Relaxed surfaces of Sc3TeS (P21/m)

Miller indices refer to the conventional cell with roughly a = 6.3 Å, b = 3.9 Å, c = 8.7 Å, beta = 94.8°. A slab's termination, or an adsorbate's site, needn't be the most stable one. Unless it was free, the lattice is the bulk crystal's, which may come from another functional.

A (10-1) slab (4 S, 12 Sc and 4 Te atoms), relaxed in RPBE:
20
Lattice="3.8751 0 0 0 10.5397 0 0 0 25.1579" pbc="T T F"
Te 0.969 3.41 7.614
Sc 2.906 1.302 8.121
S 0.969 10.292 8.889
Sc 0.969 7.582 9.042
Sc 2.906 4.819 9.384
Sc 0.969 2.221 10.551
Sc 2.906 9.943 10.578
S 2.906 7.35 10.829
Sc 0.969 5.94 11.819
Te 2.906 3.719 12.338
Te 0.969 10.49 12.82
Sc 2.906 8.269 13.339
S 0.969 6.859 14.329
Sc 2.906 1.448 14.607
Sc 0.969 4.266 14.58
Sc 0.969 9.39 15.774
Sc 2.906 6.627 16.116
S 2.906 3.918 16.269
Sc 0.969 2.368 17.037
Te 2.906 0.26 17.544

A (10-1) slab with H added as an adsorbate (1 H, 8 S, 24 Sc and 8 Te atoms), relaxed in RPBE with the first 26 atoms held:
41
Lattice="7.7502 0 0 0 10.5397 0 0 0 25.1579" pbc="T T F"
Te 0.969 3.41 6.364
Te 4.844 3.41 6.364
Sc 2.906 1.302 6.871
Sc 6.781 1.302 6.871
S 0.969 10.292 7.639
S 4.844 10.292 7.639
Sc 0.969 7.582 7.792
Sc 4.844 7.582 7.792
Sc 2.906 4.819 8.134
Sc 6.781 4.819 8.134
Sc 0.969 2.221 9.301
Sc 4.844 2.221 9.301
Sc 2.906 9.943 9.328
Sc 6.781 9.943 9.328
S 2.906 7.35 9.579
S 6.781 7.35 9.579
Sc 0.969 5.94 10.569
Sc 4.844 5.94 10.569
Te 2.906 3.719 11.088
Te 6.781 3.719 11.088
Te 0.969 10.49 11.57
Te 4.844 10.49 11.57
Sc 2.906 8.269 12.089
Sc 6.781 8.269 12.089
S 0.969 6.859 13.079
S 4.844 6.859 13.079
Sc 2.914 1.458 13.345
Sc 6.776 1.467 13.347
Sc 0.971 4.274 13.338
Sc 4.842 4.274 13.338
Sc 0.957 9.363 14.508
Sc 4.86 9.398 14.497
Sc 2.844 6.695 14.875
Sc 6.841 6.68 14.872
S 2.907 3.972 15.041
S 6.783 3.951 15.035
H 0.958 7.513 15.705
Sc 0.982 2.371 15.773
Sc 4.834 2.365 15.772
Te 2.911 0.243 16.264
Te 6.781 0.274 16.275

A (10-1) slab with H added as an adsorbate (1 H, 8 S, 24 Sc and 8 Te atoms), relaxed in RPBE with the first 26 atoms held:
41
Lattice="7.7502 0 0 0 10.5397 0 0 0 25.1579" pbc="T T F"
Te 0.969 3.41 6.364
Te 4.844 3.41 6.364
Sc 2.906 1.302 6.871
Sc 6.781 1.302 6.871
S 0.969 10.292 7.639
S 4.844 10.292 7.639
Sc 0.969 7.582 7.792
Sc 4.844 7.582 7.792
Sc 2.906 4.819 8.134
Sc 6.781 4.819 8.134
Sc 0.969 2.221 9.301
Sc 4.844 2.221 9.301
Sc 2.906 9.943 9.328
Sc 6.781 9.943 9.328
S 2.906 7.35 9.579
S 6.781 7.35 9.579
Sc 0.969 5.94 10.569
Sc 4.844 5.94 10.569
Te 2.906 3.719 11.088
Te 6.781 3.719 11.088
Te 0.969 10.49 11.57
Te 4.844 10.49 11.57
Sc 2.906 8.269 12.089
Sc 6.781 8.269 12.089
S 0.969 6.859 13.079
S 4.844 6.859 13.079
Sc 0.97 4.27 13.338
Sc 4.842 4.27 13.338
Sc 2.906 1.507 13.365
Sc 6.781 1.457 13.353
H 2.906 8.625 14.171
Sc 0.988 9.42 14.528
Sc 4.825 9.42 14.528
Sc 2.906 6.629 14.807
Sc 6.781 6.656 14.856
S 2.906 3.906 15.021
S 6.781 3.95 15.031
Sc 0.955 2.39 15.795
Sc 4.858 2.39 15.795
Te 2.906 0.311 16.332
Te 6.781 0.256 16.281

A (10-1) slab with OH added as an adsorbate (1 H, 1 O, 8 S, 24 Sc and 8 Te atoms), relaxed in RPBE with the first 26 atoms held:
42
Lattice="7.7502 0 0 0 10.5397 0 0 0 25.1579" pbc="T T F"
Te 0.969 3.41 6.364
Te 4.844 3.41 6.364
Sc 2.906 1.302 6.871
Sc 6.781 1.302 6.871
S 0.969 10.292 7.639
S 4.844 10.292 7.639
Sc 0.969 7.582 7.792
Sc 4.844 7.582 7.792
Sc 2.906 4.819 8.134
Sc 6.781 4.819 8.134
Sc 0.969 2.221 9.301
Sc 4.844 2.221 9.301
Sc 2.906 9.943 9.328
Sc 6.781 9.943 9.328
S 2.906 7.35 9.579
S 6.781 7.35 9.579
Sc 0.969 5.94 10.569
Sc 4.844 5.94 10.569
Te 2.906 3.719 11.088
Te 6.781 3.719 11.088
Te 0.969 10.49 11.57
Te 4.844 10.49 11.57
Sc 2.906 8.269 12.089
Sc 6.781 8.269 12.089
S 0.969 6.859 13.079
S 4.844 6.859 13.079
Sc 2.9 1.466 13.334
Sc 6.789 1.466 13.336
Sc 0.969 4.279 13.333
Sc 4.844 4.264 13.318
Sc 0.972 9.387 14.492
Sc 4.842 9.387 14.494
Sc 2.968 6.682 14.898
Sc 6.718 6.683 14.898
S 2.915 3.969 15.036
S 6.773 3.965 15.035
Sc 0.971 2.375 15.766
Sc 4.843 2.355 15.751
O 4.842 7.542 15.897
Te 2.896 0.262 16.277
Te 6.793 0.261 16.27
H 4.842 7.834 16.825
